Relaxed surfaces of ZnIr4Zr (P4/mmm)

Miller indices refer to the conventional cell with roughly a = 3.9 Å, c = 11.6 Å. A slab's termination, or an adsorbate's site, needn't be the most stable one. Unless it was free, the lattice is the bulk crystal's, which may come from another functional.

A (001) slab (8 Ir, 2 Zn and 2 Zr atoms), relaxed in r2SCAN with the first 4 atoms held:
12
Lattice="3.9873 0 0 0 3.9873 0 0 0 24.5032" pbc="T T F"
Zr 0 0 11.148
Ir 1.994 1.994 11.152
Ir 1.994 0 13.114
Ir 0 1.994 13.114
Zn 0 0 7.574
Zn 1.994 1.994 7.604
Ir 1.994 0 9.217
Ir 0 1.994 9.217
Zr 0 0 15.085
Ir 1.994 1.994 15.075
Ir 1.994 0 16.948
Ir 0 1.994 16.948

A (113) slab (40 Ir, 10 Zn and 10 Zr atoms), relaxed in r2SCAN:
60
Lattice="5.6389 0 0 2.8194 14.058 0 0 0 24.1836" pbc="T T F"
Zn 5.639 12.361 7.42
Ir 1.448 0.557 7.549
Ir 4.191 0.557 7.549
Zn 2.819 12.302 7.479
Zr 5.639 2.907 7.57
Zr 2.819 7.803 7.631
Ir 2.819 2.923 7.652
Ir 1.399 5.337 7.704
Ir 4.24 5.337 7.704
Ir 5.639 7.693 7.743
Ir 4.296 10.111 7.774
Ir 6.981 10.111 7.774
Ir 4.248 12.896 9.705
Ir 7.03 12.896 9.705
Zr 2.819 1.225 9.808
Ir 5.639 1.242 9.764
Zn 2.819 10.698 9.828
Ir 1.39 3.622 9.861
Ir 4.249 3.622 9.861
Zr 5.639 6.046 9.935
Ir 2.819 6.057 9.901
Ir 4.199 8.421 9.909
Ir 7.079 8.421 9.909
Zn 5.639 10.682 9.889
Ir 4.22 11.197 12.006
Ir 7.058 11.197 12.006
Zr 2.819 13.563 11.987
Ir 5.639 13.568 12.005
Ir 1.41 1.94 12.092
Ir 4.229 1.94 12.092
Zn 2.819 8.969 12.092
Zn 5.639 8.969 12.092
Zr 2.819 4.375 12.196
Ir 5.639 4.37 12.179
Ir 1.419 6.741 12.177
Ir 4.22 6.741 12.177
Zr 5.639 11.892 14.249
Ir 1.429 0.257 14.322
Ir 4.21 0.257 14.322
Zn 5.639 7.256 14.295
Ir 4.199 9.517 14.274
Ir 7.079 9.517 14.274
Ir 2.819 11.881 14.283
Ir 2.819 2.638 14.42
Zr 5.639 2.654 14.376
Zn 2.819 7.239 14.355
Ir 1.391 5.041 14.478
Ir 4.248 5.041 14.478
Ir 4.296 7.827 16.409
Ir 6.981 7.827 16.409
Ir 5.639 10.245 16.44
Ir 5.639 0.957 16.532
Ir 4.24 12.601 16.479
Ir 7.038 12.601 16.479
Zr 2.819 0.973 16.613
Ir 1.371 3.322 16.635
Ir 4.268 3.322 16.635
Zr 2.819 10.135 16.553
Zn 2.819 5.636 16.705
Zn 5.639 5.577 16.764

A (112) slab (40 Ir, 10 Zn and 10 Zr atoms), relaxed in r2SCAN with the first 22 atoms held:
60
Lattice="5.6389 0 0 0 12.5651 0 0 0 27.1125" pbc="T T F"
Ir 1.41 9.679 11.568
Ir 4.229 9.679 11.568
Zn 0 7.504 12.054
Zn 2.819 7.504 12.054
Ir 1.41 5.329 12.539
Ir 4.229 5.329 12.539
Ir 0 2.975 12.935
Zr 2.819 2.978 12.936
Ir 1.41 0.589 13.314
Ir 4.229 0.589 13.314
Zr 0 10.764 13.691
Ir 2.819 10.767 13.693
Ir 1.41 8.413 14.088
Ir 4.229 8.413 14.088
Zn 0 6.239 14.573
Zn 2.819 6.239 14.573
Ir 1.41 4.064 15.059
Ir 4.229 4.064 15.059
Zr 0 1.713 15.456
Ir 2.819 1.71 15.454
Ir 1.41 11.889 15.833
Ir 4.229 11.889 15.833
Ir 1.384 7.732 7.614
Ir 4.254 7.732 7.614
Zr 2.819 5.503 7.906
Ir 0 5.467 8.032
Ir 1.391 3.148 8.385
Ir 4.248 3.148 8.385
Zr 0 0.745 8.651
Ir 2.819 0.787 8.767
Ir 1.439 11.055 9.043
Ir 4.2 11.055 9.043
Zn 2.819 8.867 9.424
Zn 0 8.875 9.479
Ir 1.437 6.598 10.011
Ir 4.202 6.598 10.011
Ir 2.819 4.243 10.428
Zr 0 4.247 10.479
Ir 1.388 1.842 10.809
Ir 4.251 1.842 10.809
Ir 0 12.028 11.126
Zr 2.819 12.017 11.191
Ir 0 9.486 16.219
Zr 2.819 9.495 16.165
Ir 1.379 7.163 16.625
Ir 4.26 7.163 16.625
Zn 0 4.934 17.097
Zn 2.819 4.914 17.055
Ir 1.399 2.711 17.675
Ir 4.24 2.711 17.675
Ir 0 0.404 17.862
Zr 2.819 0.418 17.955
Ir 1.424 10.585 18.25
Ir 4.215 10.585 18.25
Ir 2.819 8.281 18.621
Zr 0 8.201 18.753
Ir 1.484 5.926 19.023
Ir 4.155 5.926 19.023
Zn 0 3.887 19.536
Zn 2.819 3.743 19.551
